Relaxed structures from a DFT study of an O vacancy near the interface of amorphous HfO2 on amorphous InGa3Zn2O8

They can include metastable forms and reference structures, such as a clean host or a free molecule. Learned potentials proposed many of the starting structures, and made any amorphous part.

A periodic cell (Ga30Hf40In10O159Zn20), relaxed in r2SCAN:
259
Lattice="11 0 0 0 11 0 0 0 25.96" pbc="T T T"
O 6.295 8.594 0.202
Ga 0.778 4.848 0.255
O 0.51 1.264 0.36
O 4.239 0.028 0.576
O 4.408 5.861 0.644
Ga 1.845 9.309 0.578
Zn 4.63 1.933 0.853
O 0.433 8.105 0.916
O 3.512 8.506 0.891
O 10.175 5.835 1.043
In 9.675 2.354 1.114
O 1.788 5.491 1.716
Zn 7.248 1.043 1.787
O 7.081 5.651 1.812
Zn 6.939 7.692 1.873
In 9.964 9.763 1.856
O 3.046 2.08 2.039
Ga 4.64 9.771 1.961
O 1.193 10.374 1.971
Ga 1.362 1.298 2.114
O 8.821 7.984 2.226
O 5.818 2.195 2.441
O 0.435 2.992 2.372
Ga 0.602 6.819 2.368
O 9.242 0.695 2.458
Ga 8.876 5.48 2.518
In 3.579 6.637 2.514
O 6.399 10.411 2.477
O 8.698 3.588 2.558
Zn 2.61 3.837 2.664
Zn 6.037 4.144 2.844
O 5.223 7.961 2.933
O 1.915 7.923 3.073
O 4.24 4.754 3.398
O 3.649 10.367 3.42
Zn 4.246 1.296 3.553
O 10.595 5.819 3.574
Ga 1.835 9.734 3.735
Ga 0.143 4.053 3.892
O 10.405 9.529 3.97
O 1.254 0.752 4.066
O 8.182 6.088 4.222
Ga 6.847 10.577 4.25
Zn 8.232 2.709 4.253
In 9.11 7.942 4.489
In 10.183 0.563 4.613
O 1.843 4.037 4.553
Ga 5.589 7.891 4.743
O 6.652 3.676 4.814
O 3.246 6.595 4.918
O 7.182 8.875 4.851
O 8.083 0.815 5.048
O 10.096 3.024 5.049
O 3.779 2.247 5.135
Ga 3.422 4.786 5.208
Ga 7.272 5.24 5.546
O 5.682 0.215 5.562
O 1.749 9.271 5.555
O 5.875 6.386 5.705
In 2.039 1.44 5.951
Zn 5.266 2.908 6.111
Ga 2.717 7.83 6.097
O 4.536 8.57 6.252
O 9.795 7.947 6.466
O 10.988 0.383 6.609
Zn 0.142 9.326 6.707
Ga 7.187 0.609 6.835
Ga 10.545 3.481 6.827
Ga 4.661 10.32 6.831
O 4.195 4.445 6.872
O 1.242 2.869 7.238
O 8.034 5.134 7.219
O 10.638 5.262 7.178
O 3.086 0.108 7.332
O 6.465 2.213 7.445
Zn 5.663 7.201 7.408
Ga 9.211 6.605 7.591
O 9.376 2.441 7.783
O 2.035 7.439 7.751
O 8.512 10.669 7.78
O 6.035 10.478 8.077
Ga 10.006 0.702 8.232
O 7.446 7.573 8.214
Zn 0.97 5.864 8.33
In 7.776 3.535 8.643
O 0.476 9.808 8.674
Ga 4.253 4.628 8.778
Ga 7.561 9.353 8.802
Ga 2.273 10.368 8.842
O 4.576 6.625 8.888
Zn 1.772 2.648 9.012
Zn 5.461 1.548 9.069
O 3.814 2.83 9.162
O 10.25 6.878 9.234
Ga 2.894 7.392 9.453
O 3.562 9.189 9.487
O 6.075 4.577 9.553
O 2.407 5.449 9.625
O 1.978 0.779 9.956
Ga 10.786 8.685 10.016
O 9.915 0.972 10.112
O 7.158 2.015 10.053
In 6.37 6.613 10.146
O 8.993 9.282 10.149
O 6.431 8.895 10.367
O 8.87 4.152 10.488
O 4.851 0.614 10.62
O 1.423 7.866 10.626
Ga 9.566 5.871 10.691
O 1.126 3.133 10.752
Ga 4.841 9.816 10.751
Ga 8.278 0.904 11.009
Zn 0.524 0.448 11.151
In 3.386 1.964 11.174
O 8.148 6.858 11.192
Ga 1.858 4.779 11.417
Zn 7.195 3.469 11.512
O 3.566 4.006 11.69
O 0 5.338 11.7
Ga 7.948 8.801 11.669
O 5.128 6.694 11.841
O 0.136 9.617 11.879
In 10.253 3.12 11.986
O 7.642 10.663 12.211
O 8.317 2.083 12.501
Ga 4.746 5.078 12.505
Ga 1.167 8.057 12.513
O 4.517 9.338 12.451
O 2.889 0.969 12.937
O 0.026 1.309 12.851
O 2.131 6.349 12.855
O 6.233 4.114 12.977
Zn 5.714 8.011 13.231
O 1.337 3.766 13.323
O 10.608 7.428 13.422
O 7.603 8.248 13.373
Zn 10.386 10.416 13.467
Zn 3.456 10.226 13.68
O 9.738 4.174 13.811
Hf 0.249 5.531 13.864
Hf 7.411 0.81 14.077
Hf 1.613 1.998 14.076
O 2.118 8.638 14.102
O 4.295 5.263 14.355
Zn 8.937 7.5 14.541
O 5.734 2.025 14.706
Hf 3.165 6.922 14.729
O 8.917 10.69 14.723
Hf 5.704 4.016 15.038
O 4.909 7.945 14.996
O 0.489 10.741 15.086
O 8.478 2.146 15.332
O 6.105 10.619 15.299
O 1.646 5.667 15.385
O 3.073 2.505 15.5
O 7.288 5.073 15.59
O 10.047 5.972 15.607
O 3.28 10.612 15.565
O 0.461 2.158 15.755
Hf 9.094 4.115 15.786
Hf 9.945 0.857 16.096
Hf 4.594 1.015 16.115
O 7.934 7.927 16.154
Hf 1.554 9.457 16.173
Hf 6.139 8.87 16.451
O 2.679 7.665 16.635
O 10.97 8.117 16.738
O 5.389 3.936 17.043
O 10.921 4.115 17.038
Hf 1.815 3.008 17.149
Hf 0.65 6.209 17.081
O 10.06 10.398 17.513
O 5.908 1.206 17.641
O 5.446 7.174 17.574
O 8.409 4.277 17.715
Hf 6.803 5.61 17.823
Hf 9.102 8.504 17.756
O 9.499 1.846 17.881
O 3.455 1.886 17.901
O 7.45 9.694 17.943
O 2.118 10.116 17.919
O 2.137 4.836 18.04
O 4.913 9.694 17.985
Hf 3.651 8.07 18.459
O 1.005 1.819 18.58
O 8.201 6.848 18.684
Hf 5.226 2.847 18.826
Hf 10.018 3.656 18.887
O 10.712 5.773 18.908
O 1.614 7.525 19.021
Hf 6.348 10.936 19.234
Hf 10.027 0.438 19.254
Hf 2.608 0.529 19.33
O 6.042 4.755 19.45
O 10.082 8.456 19.579
O 3.79 6.448 19.707
O 6.865 2.091 19.819
Hf 1.729 5.638 19.948
O 4.561 0.948 20.009
O 3.191 9.404 20.129
O 8.32 10.812 20.134
O 0.721 10.8 20.184
O 8.805 4.533 20.261
O 0.659 3.93 20.36
Hf 9.421 6.501 20.444
O 9.787 2.099 20.48
O 4.12 3.464 20.456
Hf 0.926 8.788 20.54
O 6.099 9.764 20.982
O 2.275 1.649 21.152
Hf 4.671 5.336 21.229
Hf 7.571 3.27 21.28
O 0.346 6.813 21.294
O 8.011 7.682 21.327
Hf 0.472 2.331 21.562
O 2.582 5.631 21.791
Hf 8.085 9.622 21.78
Hf 4.315 9.06 21.869
Hf 4.119 2.041 22.016
O 6.585 4.903 22.009
O 5.257 7.189 22.036
O 10.243 9.497 21.977
O 2.183 8.477 22.228
O 6.141 2.178 22.502
O 9.091 5.707 22.485
O 4.096 10.983 22.492
O 4.17 4.018 22.948
O 8.6 2.846 22.985
Hf 7.207 6.641 22.952
Hf 1.531 6.795 23.123
O 0.367 3.506 23.174
O 0.356 0.944 23.264
O 7.178 8.685 23.515
O 8.605 10.777 23.474
Hf 10.599 10.156 23.796
O 3.066 1.736 24.035
Hf 9.553 4.413 23.961
O 4.286 8.957 24.002
O 0.143 8.193 24.062
Hf 7.005 2.183 24.38
O 3.071 6.462 24.393
O 5.956 0.321 24.548
O 5.798 6.005 24.496
Hf 3.79 10.865 24.527
O 0.226 5.819 24.62
Hf 1.173 2.212 24.685
Hf 4.047 4.565 24.841
O 8.414 6.406 24.785
O 1.826 10.213 24.941
Hf 7.38 10.002 25.026
O 8.002 3.798 25.206
O 5.383 3.066 25.399
Hf 4.656 7.507 25.358
O 2.252 3.858 25.486
Hf 10.025 7.351 25.517
O 10.604 3.491 25.583
O 9.388 9.435 25.62
O 7.999 1.073 25.921
Zn 7.025 5.296 25.906

A periodic cell (Ga30Hf40In10O159Zn20), relaxed in r2SCAN:
259
Lattice="11 0 0 0 11 0 0 0 25.96" pbc="T T T"
O 6.231 8.471 0.144
O 1.066 1.247 0.262
O 4.286 10.995 0.502
Ga 1.78 9.27 0.603
Ga 0.758 4.465 0.688
O 4.493 5.756 0.732
O 0.416 8.073 0.9
O 3.448 8.467 0.908
Zn 4.578 1.95 0.956
O 10.284 5.733 0.987
In 9.201 2.433 1.059
Zn 7.092 0.903 1.345
O 7.914 10.096 1.307
O 7.176 5.854 1.723
O 1.864 5.591 1.756
Zn 7.096 7.957 1.855
In 9.922 9.825 1.855
Ga 4.537 9.774 2.006
O 1.175 10.316 1.976
Ga 1.167 1.308 2.111
O 6.012 2.71 2.139
Zn 5.651 4.629 2.051
O 3.066 1.965 2.208
O 0.71 3.284 2.265
Ga 0.549 6.812 2.328
O 9.008 7.767 2.345
O 10.199 0.974 2.363
In 3.477 6.766 2.514
Ga 8.889 5.657 2.583
O 8.938 3.773 2.71
O 5.812 0.068 2.783
O 5.243 8.055 2.849
Zn 2.731 3.745 2.878
O 1.761 7.917 3.171
O 4.244 4.919 3.439
Zn 7.423 2.875 3.536
O 3.503 10.127 3.51
O 10.602 5.884 3.617
Zn 4.021 1.015 3.674
Ga 1.663 9.722 3.76
Ga 0.164 4.14 3.872
O 10.233 9.683 4.012
O 1.293 0.742 4.12
O 8.169 6.104 4.324
Ga 6.771 10.689 4.296
In 10.168 0.815 4.507
In 9.05 7.997 4.514
O 1.889 4.272 4.647
O 7.087 8.93 4.628
Ga 5.452 7.916 4.711
O 8.056 1.007 4.773
O 3.455 6.911 4.909
O 10.361 2.958 5.021
O 6.64 3.567 5.115
O 3.73 2.026 5.236
Ga 3.459 5.079 5.223
Ga 7.212 5.211 5.559
O 1.64 9.336 5.609
O 5.887 6.461 5.72
O 5.899 0.267 5.835
In 1.952 1.339 6.036
Zn 5.092 2.938 6.165
Ga 2.764 8.042 6.154
O 4.585 8.718 6.331
O 9.74 7.944 6.477
O 10.851 0.371 6.571
Ga 7.469 1.127 6.641
Zn 0.021 9.364 6.679
Ga 10.483 3.437 6.785
O 4.098 4.54 6.879
Ga 4.782 10.434 7.019
O 1.087 2.71 7.345
O 7.938 5.214 7.284
O 10.546 5.184 7.275
O 3.081 0.068 7.381
Zn 5.648 7.257 7.416
O 6.339 2.3 7.537
O 9.105 2.358 7.517
Ga 9.128 6.639 7.616
O 2.057 7.43 7.729
O 8.328 10.791 7.701
Ga 9.915 0.688 8.177
O 7.408 7.671 8.213
Zn 0.942 5.888 8.284
O 5.809 10.433 8.525
In 7.696 3.604 8.651
O 0.444 9.823 8.653
Ga 4.219 4.664 8.805
Ga 7.456 9.456 8.8
O 4.559 6.662 8.897
Ga 2.239 10.361 8.875
Zn 5.501 1.486 9.138
Zn 1.789 2.67 9.052
O 3.798 2.857 9.16
O 10.217 6.917 9.209
Ga 2.864 7.398 9.462
O 6.028 4.622 9.604
O 2.382 5.462 9.609
O 3.482 9.187 9.574
O 1.982 0.783 9.977
O 9.923 1.029 10.017
Ga 10.735 8.711 9.992
O 7.19 2.049 10.062
O 8.95 9.368 10.086
In 6.346 6.658 10.169
O 8.869 4.17 10.432
O 6.427 8.859 10.45
O 1.352 7.843 10.603
Ga 9.568 5.879 10.666
Ga 4.862 9.874 10.7
O 4.885 0.691 10.771
O 1.129 3.153 10.777
Ga 8.316 0.932 10.991
Zn 0.503 0.461 11.126
In 3.372 1.994 11.199
O 8.168 6.885 11.163
Ga 1.854 4.811 11.426
Zn 7.218 3.477 11.529
Ga 7.957 8.825 11.649
O 3.557 4.028 11.689
O 10.976 5.338 11.694
O 0.085 9.614 11.834
O 5.113 6.688 11.864
In 10.27 3.144 12.006
O 7.695 10.689 12.191
O 4.516 9.362 12.41
O 8.359 2.103 12.482
Ga 4.761 5.066 12.515
Ga 1.144 8.051 12.487
O 0.011 1.296 12.823
O 2.111 6.333 12.818
O 2.855 0.958 12.931
O 6.241 4.1 12.986
Zn 5.708 8.055 13.2
O 1.303 3.753 13.335
O 10.598 7.431 13.416
O 7.606 8.265 13.35
Zn 10.376 10.409 13.448
Zn 3.457 10.224 13.65
O 9.712 4.187 13.807
Hf 0.234 5.532 13.869
Hf 7.417 0.799 14.068
Hf 1.599 1.978 14.078
O 2.115 8.62 14.06
O 4.288 5.238 14.358
Zn 8.932 7.506 14.517
O 5.736 2.007 14.706
Hf 3.175 6.916 14.702
O 8.914 10.665 14.71
O 4.92 7.931 14.971
Hf 5.695 3.994 15.053
O 0.5 10.722 15.053
O 8.485 2.124 15.316
O 6.124 10.6 15.276
O 1.648 5.672 15.357
O 3.071 2.47 15.492
O 3.285 10.583 15.544
O 7.285 5.042 15.605
O 10.053 5.945 15.614
O 0.457 2.127 15.753
Hf 9.099 4.091 15.792
Hf 9.948 0.823 16.084
Hf 4.61 0.971 16.112
O 7.944 7.884 16.135
Hf 1.558 9.427 16.151
Hf 6.152 8.841 16.43
O 2.705 7.649 16.603
O 10.991 8.082 16.712
O 10.937 4.077 17.029
Hf 1.829 2.956 17.148
O 5.386 3.915 17.052
Hf 0.668 6.175 17.075
O 10.085 10.349 17.479
O 5.944 1.183 17.626
O 5.468 7.152 17.56
O 8.42 4.24 17.723
Hf 9.119 8.457 17.735
Hf 6.814 5.578 17.82
O 3.484 1.834 17.887
O 9.512 1.8 17.863
O 4.925 9.684 17.935
O 7.474 9.656 17.917
O 2.14 10.038 17.907
O 2.161 4.797 18
Hf 3.666 8.046 18.445
O 1.034 1.734 18.551
O 8.213 6.809 18.681
Hf 5.25 2.798 18.823
Hf 10.042 3.612 18.88
O 10.726 5.728 18.898
O 1.639 7.478 18.995
Hf 10.049 0.377 19.228
Hf 6.384 10.898 19.221
Hf 2.659 0.454 19.306
O 6.089 4.699 19.459
O 10.112 8.397 19.537
O 3.814 6.394 19.663
O 6.885 2.055 19.832
Hf 1.75 5.58 19.916
O 4.601 0.895 19.999
O 3.249 9.385 20.116
O 8.346 10.769 20.121
O 0.748 10.757 20.173
O 0.722 3.839 20.287
O 8.862 4.501 20.286
O 9.824 2.043 20.431
O 4.147 3.412 20.449
Hf 9.434 6.485 20.445
Hf 0.948 8.737 20.527
O 6.114 9.726 20.932
O 2.339 1.542 21.125
Hf 4.679 5.295 21.203
Hf 7.571 3.285 21.256
O 0.367 6.742 21.265
O 8.027 7.664 21.326
Hf 0.518 2.213 21.489
O 2.615 5.555 21.744
Hf 8.095 9.602 21.797
Hf 4.366 9.033 21.887
O 10.281 9.4 21.909
Hf 4.128 1.994 22.027
O 6.569 4.878 22.02
O 5.241 7.16 22.01
O 2.246 8.406 22.168
O 6.144 2.14 22.541
O 9.03 5.696 22.538
O 4.249 10.954 22.609
O 8.609 2.779 22.923
O 4.162 3.967 22.94
O 0.385 3.46 23.029
Hf 7.183 6.67 22.959
Hf 1.56 6.701 23.093
O 0.42 0.898 23.221
O 7.029 8.73 23.434
O 8.706 10.645 23.493
Hf 10.705 10.071 23.725
Hf 9.691 4.322 23.846
O 3.092 1.703 23.97
O 0.306 8.117 23.969
O 4.254 8.935 24.048
Hf 6.97 2.35 24.337
O 0.17 5.718 24.405
O 3.074 6.401 24.415
O 5.775 5.997 24.483
Hf 1.219 2.246 24.634
Hf 3.589 10.793 24.564
Hf 4.016 4.535 24.823
O 8.359 6.855 24.815
O 1.772 10.058 24.892
O 7.99 4.009 25.02
Hf 7.63 9.745 25.144
O 6.705 0.538 25.158
O 5.316 3.027 25.367
Hf 10.214 7.231 25.413
Hf 4.63 7.474 25.37
O 2.242 3.862 25.527
O 9.664 9.384 25.484
O 10.577 3.347 25.585
Zn 7.209 5.568 25.818

A periodic cell (Ga30Hf40In10O159Zn20, charge +2), relaxed in r2SCAN:
259
Lattice="11 0 0 0 11 0 0 0 25.96" pbc="T T T"
Ga 0.847 4.845 0.176
O 6.268 8.65 0.255
O 0.588 1.281 0.379
O 4.25 0.011 0.641
Ga 1.845 9.327 0.557
O 4.547 5.768 0.768
O 0.406 8.156 0.917
O 3.467 8.444 0.923
Zn 4.727 1.891 0.961
O 10.188 5.87 1.017
In 9.758 2.35 1.086
Zn 7.271 0.986 1.667
O 1.802 5.51 1.652
O 7.204 5.729 1.699
In 10.004 9.755 1.837
Zn 6.961 7.716 1.87
Ga 4.642 9.741 1.999
O 1.195 10.374 1.97
Ga 1.412 1.296 2.114
Zn 5.707 4.494 2.145
O 3.138 2.056 2.16
O 6.119 2.52 2.255
Ga 0.523 6.753 2.303
O 8.805 8.074 2.308
O 9.293 0.681 2.392
O 0.549 2.995 2.399
O 8.83 3.558 2.545
Ga 8.894 5.422 2.545
In 3.493 6.734 2.488
O 6.255 10.651 2.626
Zn 2.621 3.861 2.698
O 5.235 7.987 2.903
O 1.756 7.849 3.136
O 4.235 4.868 3.388
O 3.549 10.176 3.459
O 10.564 5.754 3.552
Zn 7.55 2.737 3.731
Zn 3.824 1.046 3.756
Ga 1.643 9.657 3.755
Ga 0.189 4.032 3.933
O 10.402 9.595 3.993
O 1.247 0.738 4.071
O 8.14 6.042 4.212
Ga 6.783 10.579 4.379
In 10.124 0.73 4.503
O 1.904 4.291 4.544
In 9.027 7.957 4.473
Ga 5.44 7.844 4.762
O 7.089 8.841 4.808
O 8.036 0.94 4.874
O 3.461 6.864 4.895
O 10.242 2.917 5.035
O 6.574 3.563 5.091
Ga 3.481 5.021 5.197
O 3.625 2.033 5.303
Ga 7.231 5.178 5.539
O 1.703 9.315 5.596
O 5.883 6.38 5.739
O 5.817 0.251 5.8
In 1.886 1.223 6.098
Zn 5.06 2.893 6.2
Ga 2.778 7.978 6.174
O 9.765 7.867 6.412
O 4.584 8.653 6.357
O 10.843 0.296 6.531
Ga 7.434 1.036 6.727
Zn 0.057 9.273 6.67
Ga 10.422 3.383 6.82
O 4.062 4.504 6.87
Ga 4.764 10.375 7.034
O 7.981 5.149 7.239
O 10.565 5.14 7.255
O 3.066 0.006 7.405
O 1.028 2.638 7.353
Zn 5.675 7.189 7.441
O 6.319 2.26 7.541
O 9.081 2.277 7.549
Ga 9.142 6.598 7.605
O 2.023 7.416 7.736
O 8.353 10.699 7.694
Ga 9.933 0.6 8.191
O 7.432 7.613 8.213
Zn 0.93 5.844 8.308
O 5.848 10.426 8.488
O 0.413 9.813 8.641
In 7.687 3.57 8.659
Ga 4.202 4.641 8.811
Ga 7.457 9.398 8.814
O 4.545 6.63 8.899
Ga 2.228 10.321 8.916
Zn 1.77 2.655 9.051
Zn 5.474 1.467 9.156
O 3.778 2.835 9.153
O 10.216 6.886 9.197
Ga 2.853 7.368 9.472
O 6.023 4.603 9.574
O 2.37 5.441 9.619
O 3.49 9.153 9.577
O 1.958 0.761 9.981
O 9.906 0.987 10.02
Ga 10.724 8.692 10.005
O 7.166 2.029 10.072
O 8.942 9.328 10.101
In 6.334 6.622 10.195
O 8.86 4.154 10.427
O 6.416 8.832 10.445
O 1.342 7.84 10.604
Ga 9.559 5.864 10.67
Ga 4.85 9.837 10.733
O 4.844 0.652 10.761
O 1.12 3.13 10.78
Ga 8.303 0.916 10.999
Zn 0.483 0.456 11.142
In 3.344 1.972 11.208
O 8.158 6.864 11.176
Ga 1.843 4.782 11.446
Zn 7.21 3.464 11.533
O 3.556 4.01 11.683
O 10.968 5.324 11.699
Ga 7.946 8.805 11.668
O 0.08 9.605 11.848
O 5.088 6.678 11.871
In 10.255 3.144 12.019
O 7.68 10.673 12.198
O 4.508 9.336 12.437
O 8.346 2.094 12.486
Ga 4.738 5.055 12.528
Ga 1.136 8.046 12.499
O 10.986 1.295 12.829
O 2.109 6.33 12.832
O 2.837 0.948 12.947
O 6.25 4.126 12.982
Zn 5.703 8.027 13.219
O 1.302 3.744 13.331
O 10.591 7.419 13.422
O 7.598 8.246 13.37
Zn 10.37 10.404 13.46
Zn 3.445 10.218 13.659
O 9.714 4.188 13.827
Hf 0.241 5.529 13.879
Hf 7.406 0.803 14.073
Hf 1.567 1.962 14.091
O 2.099 8.619 14.081
O 4.297 5.238 14.374
Zn 8.923 7.476 14.531
O 5.722 2.026 14.702
Hf 3.172 6.917 14.716
O 8.913 10.676 14.72
Hf 5.739 4.016 15.043
O 4.917 7.93 14.994
O 0.518 10.779 15.059
O 8.459 2.137 15.328
O 6.114 10.615 15.277
O 1.659 5.662 15.379
O 3.034 2.452 15.507
O 7.324 5.064 15.616
O 10.07 5.953 15.63
O 3.291 10.574 15.557
O 0.408 2.191 15.759
Hf 9.126 4.088 15.813
Hf 9.935 0.849 16.084
Hf 4.592 0.993 16.102
O 7.947 7.888 16.16
Hf 1.557 9.457 16.159
Hf 6.159 8.861 16.425
O 2.69 7.661 16.622
O 10.989 8.107 16.73
O 5.405 3.956 17.045
O 10.953 4.12 17.07
Hf 0.684 6.205 17.084
Hf 1.822 2.993 17.152
O 10.105 10.385 17.49
O 5.93 1.216 17.613
O 5.474 7.183 17.579
O 8.438 4.275 17.746
Hf 9.129 8.492 17.741
Hf 6.839 5.619 17.813
O 9.519 1.844 17.867
O 3.478 1.874 17.901
O 4.934 9.71 17.949
O 7.484 9.699 17.901
O 2.138 10.078 17.921
O 2.174 4.819 18.044
Hf 3.68 8.071 18.438
O 1.026 1.787 18.587
O 8.241 6.846 18.698
Hf 5.255 2.845 18.8
Hf 10.048 3.652 18.9
O 10.76 5.764 18.935
O 1.651 7.512 19.024
Hf 10.076 0.432 19.223
Hf 6.385 10.933 19.186
Hf 2.659 0.497 19.312
O 6.086 4.751 19.455
O 10.124 8.448 19.57
O 3.827 6.44 19.692
O 6.896 2.091 19.799
Hf 1.776 5.62 19.943
O 4.609 0.936 20.004
O 3.245 9.4 20.123
O 8.358 10.808 20.098
O 0.759 10.8 20.198
O 8.865 4.537 20.306
O 4.156 3.45 20.443
O 0.72 3.903 20.369
Hf 9.469 6.508 20.443
O 9.831 2.085 20.456
Hf 0.966 8.782 20.525
O 6.132 9.741 20.916
O 2.348 1.591 21.147
Hf 4.726 5.323 21.186
Hf 7.597 3.26 21.254
O 0.391 6.811 21.317
O 8.054 7.68 21.339
Hf 0.541 2.267 21.508
Hf 8.1 9.632 21.733
O 2.643 5.63 21.798
Hf 4.373 9.05 21.855
Hf 4.186 2.007 21.981
O 6.625 4.899 22.013
O 5.285 7.175 22.022
O 10.268 9.48 21.959
O 2.252 8.476 22.218
O 6.199 2.157 22.513
O 4.207 10.958 22.521
O 9.115 5.72 22.557
O 8.675 2.773 22.925
O 4.224 3.981 22.931
Hf 7.212 6.661 22.932
O 0.473 3.445 23.14
Hf 1.607 6.803 23.105
O 0.404 0.919 23.251
O 7.07 8.747 23.435
O 8.629 10.754 23.449
Hf 9.678 4.304 23.831
Hf 10.617 10.157 23.757
O 3.143 1.714 24.027
O 4.311 8.925 24.045
O 0.24 8.223 24.06
Hf 7.059 2.206 24.374
O 5.79 6.003 24.498
O 3.094 6.422 24.484
Hf 3.876 10.861 24.545
O 6.022 0.337 24.642
O 0.254 5.808 24.569
Hf 1.259 2.164 24.664
Hf 4.116 4.511 24.797
O 8.336 6.746 24.794
Hf 7.413 9.941 24.969
O 1.897 10.263 24.957
O 8.058 3.896 25.06
O 5.426 3.041 25.429
Hf 4.66 7.481 25.379
O 2.315 3.821 25.474
Hf 10.086 7.355 25.454
O 10.662 3.485 25.554
O 9.412 9.462 25.626
Zn 7.203 5.428 25.784
O 8.119 1.163 25.905
